Relaxed point defects in Co5Si2B (I4/mcm)

Each is one defect in a periodic cell, named by the atoms that it adds and removes. Nearby atoms may have rearranged, and its site needn't be the most stable one. Unless it was free, the lattice is the bulk crystal's, which may come from another functional.

One interstitial H atom (B6Co30HSi12, net moment 29.9 μB), relaxed in r2SCAN with the lattice free:
49
Lattice="-0.0049 -8.5426 0 8.5378 -8.5378 0 -21.3445 21.3445 6.5668" pbc="T T T"
Co 3.654 -11.064 0.003
Co 1.75 -9.166 0.008
Co 6.796 -7.922 0.003
Co 4.898 -6.018 0.008
Si 2.861 -7.129 0.181
Co 0.073 -4.341 1.044
B 4.274 -12.815 1.089
Co 4.342 -8.61 1.135
B 0.005 -8.547 1.089
Si -1.408 -2.86 1.997
Co -0.615 -6.795 2.175
Co -2.518 -4.897 2.171
Co -3.626 -2.53 2.193
Co 0.629 -1.75 2.171
Si -5.703 -1.453 2.19
Co -1.738 -0.642 2.193
Co -6.784 0.616 2.206
Si -2.816 1.435 2.19
Co -4.884 2.516 2.206
Co -6.011 4.885 2.175
Si -7.107 2.839 2.252
Co -8.571 4.303 3.245
B -4.27 -4.268 3.258
B -8.543 -0.003 3.258
Co -4.276 0.008 3.289
Co -6.786 -0.633 4.373
Si -5.716 1.448 4.373
Co -7.923 1.749 4.373
Si -9.959 2.846 4.373
Co -6.017 3.655 4.373
Co -11.125 4.882 4.373
H -9.475 5.207 4.373
Si -7.115 5.691 4.373
Co -13.443 6.022 4.373
Co -9.15 6.857 4.373
Si -11.373 7.105 4.373
Co -10.29 9.175 4.373
Co -12.173 11.056 4.373
B -12.808 4.27 5.487
B -17.081 8.535 5.487
Co -12.814 8.546 5.456
Co -17.109 12.841 5.5
Co -15.322 9.154 6.539
Co -13.422 11.054 6.539
Si -15.644 11.376 6.493
Si -14.24 7.085 6.555
Co -20.701 14.545 6.552
Co -18.813 16.433 6.552
Si -19.891 18.51 6.555

Cu in place of one Co atom (B12Co59CuSi24, net moment 58.9 μB), relaxed in r2SCAN:
96
Lattice="0 -8.551 -4.3432 -8.551 0 -4.3432 0 0 -13.0297" pbc="T T T"
Co -6.793 -7.919 -19.548
Si -7.119 -5.703 -19.501
Co -1.752 -7.915 -17.368
Si -5.709 -7.108 -17.374
Co -7.924 -6.798 -17.366
Co -3.638 -6.028 -17.367
Co -6.03 -4.899 -17.366
Si -7.116 -2.841 -17.415
Co -4.258 -8.534 -16.285
Co -8.538 -4.265 -16.268
B -4.273 -4.273 -16.286
B -8.547 0 -16.287
Co -6.796 -7.927 -15.201
Si -2.827 -7.104 -15.17
Co -0.616 -6.816 -15.191
Co -4.899 -6.034 -15.203
Si -7.106 -5.718 -15.2
Co -2.54 -4.892 -15.19
Co -6.028 -3.649 -15.197
Si -1.424 -2.848 -15.176
Co -3.641 -2.519 -15.205
Co -7.923 -1.753 -15.198
Si -5.713 -1.439 -15.21
B -4.276 -4.278 -14.112
Co -0.031 -4.301 -14.092
Co -4.277 -0.002 -14.116
Co -1.757 -7.926 -13.02
Si -5.715 -7.112 -13.027
Co -7.924 -6.795 -13.033
Co -3.65 -6.034 -13.019
Si -1.439 -5.715 -13.021
Co -6.029 -4.903 -13.035
Co -2.522 -3.649 -13.024
Si -7.105 -2.831 -13.049
Co -4.895 -2.518 -13.033
Co -0.623 -1.756 -13.024
Si -2.831 -1.435 -13.032
Co -6.793 -0.621 -13.033
Co -8.532 -4.259 -11.959
B -8.547 -8.548 -11.941
B -0.001 -8.548 -11.946
B -4.271 -4.277 -11.946
Co -6.788 -7.922 -10.867
Si -2.836 -7.112 -10.856
Co -0.626 -6.796 -10.852
Co -4.902 -6.029 -10.862
Co -2.519 -4.902 -10.853
Co -6.027 -3.653 -10.872
Si -1.442 -2.831 -10.858
Co -3.651 -2.521 -10.858
Co -7.928 -1.752 -10.872
Si -5.713 -1.438 -10.879
Co -1.757 -0.625 -10.86
Si -7.116 -5.713 -10.833
B -8.545 -8.549 -9.77
B -0.004 -8.548 -9.772
B -4.272 -4.28 -9.773
Co -0.011 -4.287 -9.771
Co -4.283 -0.01 -9.772
B -0.002 -0.002 -9.769
Si -7.107 -2.833 -8.821
Co -1.756 -7.926 -8.682
Si -5.721 -7.103 -8.693
Co -7.932 -6.82 -8.691
Co -3.648 -6.033 -8.683
Si -1.441 -5.718 -8.665
Co -6.003 -4.89 -8.689
Co -2.518 -3.65 -8.69
Co -4.902 -2.519 -8.686
Co -0.626 -1.754 -8.692
Si -2.836 -1.44 -8.682
Co -6.794 -0.627 -8.685
Co -4.27 -8.548 -7.604
B -4.271 -4.273 -7.599
Cu -8.447 -4.19 -7.599
Co -4.28 -0.004 -7.597
Si -2.833 -7.11 -6.506
Co -0.624 -6.798 -6.514
Co -4.902 -6.033 -6.512
Co -2.523 -4.9 -6.515
Co -5.993 -3.658 -6.506
Si -1.438 -2.84 -6.495
Co -3.646 -2.513 -6.524
Co -7.932 -1.72 -6.506
Si -5.721 -1.447 -6.507
Co -1.753 -0.627 -6.519
B -4.273 -4.27 -5.426
Co -0.037 -4.307 -5.449
Co -4.275 0 -5.427
Si -2.827 -1.447 -4.352
Si -1.413 -5.69 -4.286
Co -2.542 -3.658 -4.349
Co -4.903 -2.515 -4.333
Co -0.614 -1.731 -4.346
Co -6.789 -0.629 -4.333
Co -1.756 -0.628 -2.17

Cu in place of one Si atom (B12Co60CuSi23, net moment 62.3 μB), relaxed in r2SCAN:
96
Lattice="0 -8.551 -4.3432 -8.551 0 -4.3432 0 0 -13.0297" pbc="T T T"
Co -6.796 -7.92 -19.544
B -8.545 -8.548 -18.453
Co -4.268 -8.545 -18.452
Co -8.533 -4.259 -18.471
Co -1.76 -7.941 -17.37
Si -5.719 -7.114 -17.368
Co -7.924 -6.789 -17.376
Co -3.664 -6.037 -17.37
Co -6.026 -4.902 -17.363
Si -7.105 -2.83 -17.384
B -8.545 -8.547 -16.292
Co -8.544 -4.269 -16.286
B -4.277 -4.273 -16.289
B -8.547 -0.003 -16.289
Co -6.797 -7.925 -15.208
Si -2.837 -7.113 -15.249
Co -0.625 -6.802 -15.2
Co -4.899 -6.027 -15.195
Si -7.107 -5.714 -15.199
Co -2.525 -4.901 -15.2
Co -6.03 -3.647 -15.201
Co -3.644 -2.521 -15.201
Co -7.921 -1.755 -15.201
Si -5.71 -1.435 -15.194
B -8.549 -8.541 -14.098
Co -4.243 -8.52 -14.116
Co -8.546 -4.271 -14.114
B -4.272 -4.271 -14.11
Co -1.745 -7.912 -13.03
Si -5.701 -7.09 -13.026
Co -7.92 -6.763 -13.028
Co -3.635 -6.022 -13.031
Si -1.428 -5.705 -13.041
Co -6.022 -4.892 -13.035
Co -2.512 -3.65 -13.033
Si -7.101 -2.827 -13.02
Co -4.895 -2.517 -13.038
Co -0.626 -1.752 -13.02
Si -2.838 -1.444 -13.025
Co -6.791 -0.621 -13.038
B -8.55 -8.544 -11.958
Co -4.238 -8.515 -11.941
Co -8.529 -4.255 -11.93
B -4.27 -4.271 -11.948
Co -4.322 -0.048 -11.932
Co -6.798 -7.923 -10.85
Co -0.621 -6.794 -10.855
Co -4.891 -6.037 -10.872
Co -2.517 -4.898 -10.855
Co -6.01 -3.665 -10.878
Si -1.437 -2.833 -10.856
Co -3.648 -2.523 -10.864
Co -7.939 -1.735 -10.878
Co -1.751 -0.624 -10.852
Si -2.833 -7.109 -10.798
Si -7.103 -5.708 -10.823
Si -5.735 -1.46 -10.732
B -4.264 -4.275 -9.756
Co -1.759 -7.916 -8.685
Si -5.712 -7.122 -8.692
Co -7.926 -6.791 -8.683
Co -3.639 -6.036 -8.685
Si -1.43 -5.707 -8.665
Co -5.968 -4.938 -8.687
Co -2.486 -3.645 -8.685
Cu -7.12 -2.846 -8.682
Co -4.819 -2.505 -8.684
Co -0.615 -1.748 -8.692
Si -2.813 -1.426 -8.683
Co -6.779 -0.544 -8.684
B -4.267 -4.275 -7.614
Si -7.107 -5.708 -6.55
Si -5.735 -1.461 -6.644
Si -2.834 -7.11 -6.524
Co -0.621 -6.8 -6.517
Co -4.896 -6.04 -6.503
Co -2.524 -4.898 -6.516
Co -6.013 -3.667 -6.491
Si -1.431 -2.829 -6.481
Co -3.646 -2.523 -6.507
Co -7.942 -1.738 -6.491
Co -1.76 -0.617 -6.529
B -4.279 -4.273 -5.424
Co -0.056 -4.332 -5.423
Co -4.325 -0.05 -5.44
B -8.547 -0.005 -5.424
Si -1.471 -5.748 -4.353
Co -2.515 -3.651 -4.34
Co -4.899 -2.523 -4.335
Co -0.661 -1.695 -4.343
Si -2.846 -1.437 -4.348
Co -6.797 -0.624 -4.335
Co -0.063 -4.339 -3.265
Co -4.276 -0.002 -3.262
Si -1.432 -2.833 -2.205
Co -1.763 -0.621 -2.159

Cu in place of one B atom (B11Co60CuSi24, net moment 62.4 μB), relaxed in r2SCAN:
96
Lattice="0 -8.551 -4.3432 -8.551 0 -4.3432 0 0 -13.0297" pbc="T T T"
Co -6.635 -7.915 -19.445
Co -8.5 -4.277 -18.459
Co -1.91 -7.916 -17.471
Si -5.704 -7.113 -17.371
Co -7.911 -6.803 -17.351
Co -3.667 -6.006 -17.373
Co -6.028 -4.903 -17.379
Si -7.085 -2.831 -17.316
B -8.55 -8.549 -16.289
Co -8.548 -4.3 -16.287
B -4.274 -4.277 -16.287
Cu -8.547 -0.004 -16.287
Si -2.831 -7.096 -15.253
Si -5.72 -1.466 -15.258
Co -6.79 -7.925 -15.195
Co -4.902 -6.038 -15.192
Si -7.111 -5.72 -15.186
Co -2.545 -4.884 -15.201
Co -6.008 -3.677 -15.198
Si -1.438 -2.847 -15.203
Co -3.648 -2.523 -15.195
Co -0.635 -6.641 -15.103
Co -7.915 -1.922 -15.101
Co -4.284 -8.53 -14.115
B -4.28 -4.281 -14.11
Co -4.274 -0.051 -14.115
B -8.55 0 -14.094
Co -0.636 -1.916 -13.129
Co -1.745 -7.913 -13.01
Si -5.723 -7.107 -13.025
Co -7.932 -6.797 -13.035
Co -3.653 -6.038 -13.027
Si -1.44 -5.707 -13.03
Co -6.037 -4.903 -13.024
Co -2.547 -3.675 -13.025
Si -7.118 -2.849 -13.013
Co -4.909 -2.531 -13.03
Si -2.831 -1.466 -12.974
Co -6.804 -0.641 -13.007
Co -4.276 -8.539 -11.944
B -4.285 -4.282 -11.942
Co -4.299 -0.007 -11.945
Co -6.807 -7.911 -10.88
Si -2.834 -7.104 -10.863
Co -0.627 -6.788 -10.853
Co -4.906 -6.026 -10.86
Si -7.117 -5.703 -10.874
Co -2.526 -4.902 -10.85
Co -6.043 -3.648 -10.858
Si -1.46 -2.836 -10.909
Co -3.674 -2.545 -10.853
Co -7.929 -1.752 -10.853
Si -5.721 -1.441 -10.844
Co -1.917 -0.641 -10.76
Co -4.267 -8.528 -9.773
B -0.002 -8.549 -9.772
B -4.276 -4.275 -9.772
Co -0.023 -4.284 -9.771
Co -7.91 -6.634 -8.784
Co -1.763 -7.924 -8.692
Co -3.649 -6.025 -8.694
Si -1.447 -5.717 -8.681
Co -6.006 -4.877 -8.692
Co -2.525 -3.645 -8.685
Si -7.11 -2.83 -8.7
Co -4.903 -2.508 -8.686
Co -0.64 -1.744 -8.665
Si -2.848 -1.434 -8.67
Co -6.799 -0.622 -8.691
Si -5.715 -7.091 -8.635
Co -8.544 -4.252 -7.6
B -4.269 -4.266 -7.602
Co -0.012 -4.275 -7.601
Si -7.085 -5.72 -6.57
Si -2.844 -7.111 -6.514
Co -0.638 -6.805 -6.535
Co -4.876 -6.004 -6.519
Co -2.513 -4.898 -6.518
Co -6.02 -3.642 -6.514
Si -1.444 -2.828 -6.519
Co -3.648 -2.514 -6.521
Co -7.91 -1.747 -6.537
Si -5.702 -1.433 -6.531
Co -1.754 -0.619 -6.51
B -4.27 -4.271 -5.434
Co -0.021 -4.267 -5.429
Co -2.513 -3.649 -4.352
Si -2.831 -1.44 -4.358
Co -6.629 -0.636 -4.444
Si -1.455 -5.72 -4.291
Co -4.874 -2.542 -4.346
Co -0.626 -1.761 -4.349
Co -4.251 -0.003 -3.257
B -0.002 -0.001 -3.255
Co -1.748 -0.64 -2.193
B 0 -0.001 -1.107

Au in place of one Co atom (AuB12Co59Si24, net moment 58.3 μB), relaxed in r2SCAN:
96
Lattice="0 -8.551 -4.3432 -8.551 0 -4.3432 0 0 -13.0297" pbc="T T T"
Co -6.756 -7.935 -19.535
Si -7.077 -5.752 -19.148
Co -4.264 -8.496 -18.457
Co -8.494 -3.998 -18.376
Co -1.779 -7.93 -17.374
Co -3.642 -6.024 -17.368
Si -5.702 -7.112 -17.298
Co -7.928 -6.824 -17.291
Co -6.002 -4.882 -17.305
Si -7.088 -2.818 -17.194
B -4.255 -4.272 -16.284
B -8.545 -0.037 -16.282
Co -6.786 -7.921 -15.177
Si -2.788 -7.087 -15.238
Co -4.889 -6.033 -15.183
Co -2.594 -4.868 -15.177
Co -6.014 -3.65 -15.156
Co -3.636 -2.506 -15.199
Co -7.92 -1.77 -15.175
Si -5.703 -1.442 -15.155
Co -0.571 -6.968 -15.139
Si -7.099 -5.718 -15.146
Co -4.245 -8.509 -14.119
B -4.263 -4.269 -14.078
Co -8.538 -4.226 -14.112
B -8.545 -0.031 -14.069
Si -1.41 -5.701 -13.177
Co -7.913 -6.782 -13.051
Si -2.829 -1.44 -13.063
Co -1.759 -7.917 -13.019
Si -5.704 -7.107 -13.011
Co -3.631 -6.032 -13.019
Co -6.016 -4.901 -13.014
Co -2.491 -3.644 -13.018
Si -7.098 -2.835 -12.99
Co -4.887 -2.517 -13.024
Co -0.615 -1.72 -13.023
Co -6.784 -0.627 -13.012
B -8.55 -8.549 -11.973
Co -8.522 -4.367 -11.968
Co -0.039 -4.385 -11.916
B -4.272 -4.277 -11.939
Co -4.247 -0.027 -11.935
Co -6.786 -7.906 -10.877
Si -2.851 -7.106 -10.883
Co -4.916 -6.025 -10.868
Co -2.528 -4.903 -10.868
Co -6.055 -3.635 -10.867
Si -1.441 -2.843 -10.891
Co -3.653 -2.519 -10.856
Co -7.925 -1.708 -10.862
Co -1.756 -0.648 -10.855
Co -0.64 -6.786 -10.845
Si -5.709 -1.428 -10.823
Si -7.135 -5.693 -10.72
Co -4.302 -8.508 -9.767
B -0.003 -8.528 -9.78
B -4.282 -4.265 -9.806
Co -1.769 -7.912 -8.714
Co -7.966 -6.956 -8.744
Co -3.658 -6.026 -8.705
Si -1.447 -5.711 -8.742
Co -5.961 -4.866 -8.711
Co -2.529 -3.643 -8.723
Co -4.911 -2.504 -8.69
Co -0.619 -1.767 -8.691
Si -2.835 -1.434 -8.705
Co -6.783 -0.619 -8.675
Si -5.748 -7.084 -8.642
Si -7.132 -2.83 -8.611
B -4.293 -4.271 -7.607
Co -4.29 -0.032 -7.596
B 0 -0.006 -7.58
Si -1.46 -2.807 -6.664
Si -2.841 -7.108 -6.595
Co -0.615 -6.815 -6.598
Co -2.546 -4.876 -6.582
Co -4.902 -6.025 -6.517
Co -6.01 -3.659 -6.496
Co -3.664 -2.511 -6.529
Co -7.939 -1.694 -6.517
Si -5.734 -1.444 -6.474
Co -1.771 -0.612 -6.537
Co -0.037 -3.996 -5.505
B -8.548 -0.017 -5.465
B -4.274 -4.249 -5.426
Si -1.47 -5.75 -4.746
Co -2.535 -3.655 -4.363
Co -0.62 -1.685 -4.369
Si -2.828 -1.44 -4.397
Co -4.888 -2.518 -4.327
Co -6.774 -0.635 -4.333
Au -0.007 -4.696 -3.254
Co -4.286 -0.039 -3.266
Si -1.418 -2.835 -2.232
Co -1.769 -0.623 -2.194

Au in place of one Si atom (AuB12Co60Si23, net moment 61.9 μB), relaxed in r2SCAN:
96
Lattice="0 -8.551 -4.3432 -8.551 0 -4.3432 0 0 -13.0297" pbc="T T T"
Co -6.799 -7.919 -19.544
B -8.548 -8.549 -18.453
Co -8.502 -4.227 -18.48
Co -1.773 -7.982 -17.367
Si -5.731 -7.117 -17.374
Co -7.927 -6.788 -17.378
Co -3.707 -6.048 -17.367
Co -6.04 -4.905 -17.363
Si -7.103 -2.827 -17.35
B -8.544 -8.528 -16.297
B -4.29 -4.277 -16.289
Co -6.789 -7.911 -15.206
Si -2.843 -7.118 -15.226
Co -0.633 -6.825 -15.196
Co -4.907 -6.024 -15.189
Si -7.111 -5.708 -15.197
Co -2.55 -4.909 -15.196
Co -6.034 -3.647 -15.202
Co -3.643 -2.524 -15.201
Co -7.922 -1.759 -15.202
Si -5.715 -1.439 -15.196
Co -4.262 -8.537 -14.117
Co -8.55 -4.274 -14.112
B -4.274 -4.272 -14.109
Co -4.278 -0.003 -14.111
Si -1.419 -5.694 -13.073
Si -7.094 -2.818 -13.053
Co -1.746 -7.904 -13.031
Si -5.694 -7.078 -13.025
Co -7.915 -6.744 -13.028
Co -3.629 -6.021 -13.031
Co -6.015 -4.886 -13.036
Co -2.513 -3.651 -13.035
Co -4.891 -2.513 -13.046
Co -0.629 -1.765 -13.02
Si -2.842 -1.455 -13.031
Co -6.788 -0.615 -13.046
B -4.253 -4.269 -11.954
Co -4.252 -8.528 -11.942
Co -0.007 -4.282 -11.946
Co -8.49 -4.214 -11.922
Co -4.294 -0.018 -11.942
B -0.002 -0.015 -11.946
Co -6.793 -7.907 -10.854
Co -0.619 -6.781 -10.861
Co -4.885 -6.038 -10.878
Co -2.505 -4.895 -10.861
Co -5.97 -3.665 -10.909
Si -1.433 -2.835 -10.854
Co -3.636 -2.514 -10.863
Co -7.94 -1.694 -10.909
Si -2.826 -7.101 -10.828
Si -7.105 -5.693 -10.808
Si -5.72 -1.445 -10.821
Co -1.748 -0.632 -10.846
B -0.008 -8.503 -9.774
B -4.227 -4.283 -9.774
Co -1.769 -7.89 -8.689
Si -5.709 -7.142 -8.69
Co -7.934 -6.807 -8.682
Co -3.614 -6.045 -8.689
Co -5.875 -4.987 -8.69
Co -2.469 -3.64 -8.684
Au -7.2 -2.924 -8.69
Co -4.78 -2.505 -8.683
Co -0.61 -1.74 -8.693
Si -2.803 -1.418 -8.682
Co -6.78 -0.504 -8.683
Si -1.413 -5.689 -8.641
B -0.01 -8.515 -7.604
B -4.24 -4.285 -7.604
Si -7.114 -5.702 -6.567
Si -5.72 -1.444 -6.554
Si -2.844 -7.119 -6.526
Co -0.632 -6.816 -6.517
Co -4.902 -6.05 -6.506
Co -2.541 -4.907 -6.517
Co -5.983 -3.668 -6.466
Si -1.418 -2.829 -6.465
Co -3.632 -2.517 -6.511
Co -7.944 -1.707 -6.466
Co -1.763 -0.609 -6.535
Co -0.212 -4.487 -5.445
B -4.28 -4.276 -5.418
Co -4.288 -0.013 -5.438
Si -1.55 -5.825 -4.343
Co -2.532 -3.659 -4.339
Co -4.899 -2.524 -4.331
Co -0.712 -1.599 -4.347
Si -2.866 -1.434 -4.346
Co -6.799 -0.624 -4.331
Co -4.287 -0.012 -3.258
Co -0.211 -4.487 -3.243
Si -1.426 -2.838 -2.224
Co -1.774 -0.626 -2.162
B -0.001 -0.005 -1.074

Au in place of one B atom (AuB11Co60Si24, net moment 62.3 μB), relaxed in r2SCAN:
96
Lattice="0 -8.551 -4.3432 -8.551 0 -4.3432 0 0 -13.0297" pbc="T T T"
Co -6.548 -7.897 -19.366
Co -8.501 -4.277 -18.458
Co -1.995 -7.897 -17.551
Co -3.67 -5.99 -17.374
Co -6.026 -4.904 -17.382
Si -5.69 -7.111 -17.324
Co -7.901 -6.798 -17.328
Si -7.075 -2.832 -17.311
Co -8.528 -4.3 -16.283
B -4.272 -4.279 -16.287
Au -8.546 -0.005 -16.287
Si -2.835 -7.097 -15.267
Si -5.719 -1.476 -15.263
Co -6.784 -7.926 -15.188
Co -4.9 -6.044 -15.186
Si -7.104 -5.722 -15.178
Co -2.561 -4.881 -15.201
Co -5.995 -3.688 -15.2
Co -3.647 -2.525 -15.192
Co -0.654 -6.556 -15.024
Co -7.896 -2.01 -15.021
Co -4.297 -8.534 -14.111
B -4.281 -4.282 -14.109
Co -4.274 -0.05 -14.116
B 0 -8.55 -13.965
Co -0.654 -2.003 -13.208
Co -1.749 -7.902 -12.989
Si -5.728 -7.1 -13.042
Co -7.936 -6.796 -13.041
Co -3.654 -6.041 -13.022
Si -1.442 -5.693 -12.983
Co -6.039 -4.902 -13.026
Co -2.565 -3.685 -13.024
Si -7.123 -2.862 -12.967
Co -4.915 -2.535 -13.029
Si -2.834 -1.477 -12.973
Co -6.801 -0.651 -12.985
Co -4.279 -8.502 -11.944
B 0 -8.547 -11.929
B -4.289 -4.284 -11.942
Co -4.298 -0.029 -11.941
Co -6.806 -7.899 -10.903
Si -2.833 -7.096 -10.851
Co -4.912 -6.024 -10.864
Si -7.123 -5.689 -10.922
Co -6.048 -3.651 -10.854
Si -1.463 -2.844 -10.925
Co -3.682 -2.561 -10.855
Co -0.626 -6.781 -10.846
Co -2.527 -4.9 -10.842
Co -7.931 -1.752 -10.848
Si -5.723 -1.448 -10.834
Co -2.004 -0.666 -10.682
Co -4.253 -8.531 -9.777
B -0.002 -8.549 -9.772
B -4.276 -4.275 -9.772
Co -0.02 -4.298 -9.767
Co -7.885 -6.547 -8.863
Co -1.77 -7.925 -8.699
Co -3.651 -6.024 -8.703
Si -1.455 -5.718 -8.693
Co -5.99 -4.869 -8.69
Co -2.527 -3.639 -8.681
Si -7.103 -2.828 -8.711
Co -4.9 -2.503 -8.69
Co -6.799 -0.62 -8.697
Si -5.707 -7.088 -8.62
Co -0.652 -1.745 -8.642
Si -2.862 -1.428 -8.622
Co -8.522 -4.253 -7.604
B -4.267 -4.262 -7.602
Co -0.049 -4.272 -7.6
Si -2.858 -7.109 -6.561
Co -0.649 -6.802 -6.556
Si -7.074 -5.717 -6.571
Co -7.9 -1.75 -6.56
Si -5.689 -1.427 -6.577
Co -4.866 -5.986 -6.52
Co -2.51 -4.897 -6.523
Co -6.016 -3.635 -6.516
Si -1.451 -2.823 -6.503
Co -3.649 -2.512 -6.518
Co -1.755 -0.615 -6.504
B -4.269 -4.27 -5.435
Co -0.017 -4.254 -5.433
Co -6.541 -0.655 -4.523
Co -2.507 -3.651 -4.358
Co -0.625 -1.767 -4.357
Si -2.829 -1.447 -4.367
Si -1.454 -5.716 -4.277
Co -4.863 -2.556 -4.345
Co -4.251 -0.023 -3.262
B -0.004 0 -3.272
Si -1.44 -2.861 -2.221
Co -1.753 -0.65 -2.217
B -0.001 0 -1.236

Li in place of one Co atom (B12Co59LiSi24, net moment 58.5 μB), relaxed in r2SCAN:
96
Lattice="0 -8.551 -4.3432 -8.551 0 -4.3432 0 0 -13.0297" pbc="T T T"
Co -6.788 -7.928 -19.546
Co -8.548 -4.275 -18.549
Co -1.757 -7.929 -17.371
Si -5.718 -7.111 -17.376
Co -7.928 -6.803 -17.376
Co -3.651 -6.035 -17.369
Co -6.028 -4.901 -17.376
Si -7.124 -2.855 -17.443
Co -4.268 -8.546 -16.284
B -4.282 -4.273 -16.288
B -8.548 -0.009 -16.284
Co -6.791 -7.919 -15.203
Si -2.824 -7.101 -15.192
Co -0.611 -6.802 -15.206
Co -4.903 -6.032 -15.202
Si -7.118 -5.704 -15.214
Co -2.541 -4.889 -15.202
Co -6.033 -3.65 -15.195
Co -3.654 -2.514 -15.199
Co -7.926 -1.75 -15.199
Si -5.718 -1.442 -15.208
Co -4.269 -8.546 -14.114
Co -8.548 -4.275 -14.114
B -4.282 -4.277 -14.111
B -8.548 -0.004 -14.116
Co -4.276 -0.002 -14.116
Si -1.423 -5.695 -13.102
Co -1.755 -7.915 -13.023
Si -5.713 -7.103 -13.027
Co -7.922 -6.788 -13.034
Co -3.642 -6.03 -13.019
Co -6.021 -4.897 -13.027
Co -2.521 -3.649 -13.031
Si -7.119 -2.842 -13.017
Co -4.903 -2.516 -13.025
Co -0.62 -1.75 -13.033
Si -2.832 -1.442 -13.031
Co -6.794 -0.628 -13.026
Co 0 -4.273 -11.969
B -8.547 -8.541 -11.941
B 0.001 -8.548 -11.944
Co -8.548 -4.274 -11.916
B -4.275 -4.276 -11.941
Co -6.792 -7.918 -10.865
Si -2.833 -7.109 -10.86
Co -0.623 -6.8 -10.859
Co -4.907 -6.03 -10.862
Co -2.518 -4.901 -10.854
Co -6.02 -3.651 -10.853
Si -1.43 -2.844 -10.868
Co -3.644 -2.52 -10.858
Co -7.921 -1.75 -10.854
Si -5.712 -1.439 -10.851
Co -1.756 -0.628 -10.858
Si -7.127 -5.698 -10.785
Co -4.272 -8.55 -9.77
B 0 -8.54 -9.775
B -4.267 -4.274 -9.769
Co -8.547 -4.272 -9.681
Co -1.754 -7.92 -8.685
Si -5.72 -7.103 -8.695
Co -7.932 -6.817 -8.682
Co -3.644 -6.032 -8.686
Si -1.428 -5.706 -8.671
Co -6.021 -4.888 -8.681
Co -2.521 -3.649 -8.687
Si -7.11 -2.832 -8.672
Co -4.894 -2.512 -8.683
Co -0.622 -1.754 -8.688
Si -2.828 -1.438 -8.682
Co -6.789 -0.617 -8.687
Co -4.27 -8.548 -7.603
Li -8.548 -4.275 -7.6
B -4.263 -4.273 -7.602
Co -4.281 -0.003 -7.598
Si -2.831 -7.106 -6.509
Co -0.622 -6.794 -6.51
Co -4.893 -6.033 -6.515
Si -7.107 -5.712 -6.526
Co -2.521 -4.894 -6.51
Co -6.005 -3.659 -6.517
Co -3.637 -2.515 -6.52
Co -7.934 -1.747 -6.521
Si -5.72 -1.447 -6.5
Co -1.752 -0.629 -6.523
Si -1.417 -2.848 -6.441
B -4.269 -4.272 -5.426
B -8.545 -0.002 -5.432
Si -2.826 -1.446 -4.353
Si -1.434 -5.715 -4.333
Co -2.524 -3.659 -4.334
Co -4.904 -2.52 -4.335
Co -0.613 -1.731 -4.341
Co -6.789 -0.635 -4.337
Si -1.439 -2.838 -2.182
Co -1.759 -0.622 -2.174

Li in place of one Si atom (B12Co60LiSi23, net moment 62.2 μB), relaxed in r2SCAN:
96
Lattice="0 -8.551 -4.3432 -8.551 0 -4.3432 0 0 -13.0297" pbc="T T T"
Co -6.795 -7.917 -19.543
B -8.546 -8.549 -18.454
Co -4.263 -8.54 -18.451
Co -8.54 -4.266 -18.474
Co -1.756 -7.931 -17.37
Si -5.716 -7.114 -17.366
Co -7.925 -6.789 -17.374
Co -3.655 -6.033 -17.37
Co -6.028 -4.903 -17.357
Si -7.104 -2.83 -17.396
B -8.548 -8.548 -16.299
Co -8.541 -4.267 -16.288
B -4.275 -4.272 -16.287
B -8.547 -0.001 -16.287
Si -2.836 -7.113 -15.251
Co -6.802 -7.93 -15.207
Co -0.623 -6.799 -15.198
Co -4.898 -6.03 -15.197
Si -7.108 -5.717 -15.2
Co -2.523 -4.9 -15.198
Co -6.028 -3.646 -15.2
Co -3.64 -2.521 -15.2
Co -7.92 -1.754 -15.2
Si -5.707 -1.433 -15.192
Co -4.243 -8.52 -14.116
Co -8.547 -4.273 -14.114
B -4.272 -4.272 -14.11
Co -1.75 -7.915 -13.029
Si -5.706 -7.096 -13.025
Co -7.923 -6.774 -13.03
Co -3.638 -6.026 -13.029
Si -1.43 -5.707 -13.037
Co -6.029 -4.897 -13.041
Co -2.512 -3.65 -13.031
Si -7.104 -2.83 -13.01
Co -4.896 -2.518 -13.041
Co -0.627 -1.754 -13.014
Si -2.837 -1.442 -13.023
Co -6.792 -0.621 -13.041
B -4.271 -4.274 -11.956
Co -4.238 -8.515 -11.94
Co -8.538 -4.264 -11.927
Co -4.331 -0.056 -11.928
Co -6.801 -7.925 -10.851
Co -0.622 -6.799 -10.852
Co -4.895 -6.037 -10.869
Co -2.523 -4.899 -10.852
Co -6.007 -3.671 -10.887
Si -1.441 -2.834 -10.856
Co -3.653 -2.527 -10.864
Co -7.945 -1.733 -10.886
Co -1.753 -0.624 -10.854
Si -2.834 -7.111 -10.796
Si -7.105 -5.708 -10.819
Si -5.744 -1.47 -10.713
B -4.29 -4.265 -9.738
B -8.539 -0.016 -9.738
Co -1.754 -7.926 -8.686
Si -5.714 -7.115 -8.693
Co -7.928 -6.786 -8.683
Co -3.649 -6.03 -8.686
Si -1.435 -5.712 -8.665
Co -6.023 -4.92 -8.687
Co -2.497 -3.649 -8.687
Li -7.079 -2.805 -8.68
Co -4.845 -2.483 -8.684
Co -0.621 -1.755 -8.698
Si -2.82 -1.431 -8.682
Co -6.757 -0.571 -8.684
B -4.292 -4.263 -7.632
B -8.538 -0.018 -7.633
Si -5.743 -1.469 -6.66
Si -7.107 -5.703 -6.556
Si -2.831 -7.108 -6.528
Co -0.619 -6.802 -6.521
Co -4.896 -6.036 -6.504
Co -2.526 -4.895 -6.521
Co -6.007 -3.671 -6.483
Si -1.431 -2.831 -6.476
Co -3.648 -2.526 -6.508
Co -7.945 -1.732 -6.484
Co -1.76 -0.621 -6.526
B -4.276 -4.273 -5.418
Co -0.008 -4.284 -5.41
Co -4.332 -0.058 -5.442
B -8.547 -0.002 -5.418
Si -1.452 -5.729 -4.361
Co -2.51 -3.653 -4.34
Co -4.896 -2.52 -4.332
Co -0.643 -1.749 -4.344
Si -2.838 -1.439 -4.35
Co -6.794 -0.622 -4.332
Co -0.019 -4.295 -3.278
Co -4.275 0 -3.263
Si -1.427 -2.832 -2.212
Co -1.76 -0.622 -2.16
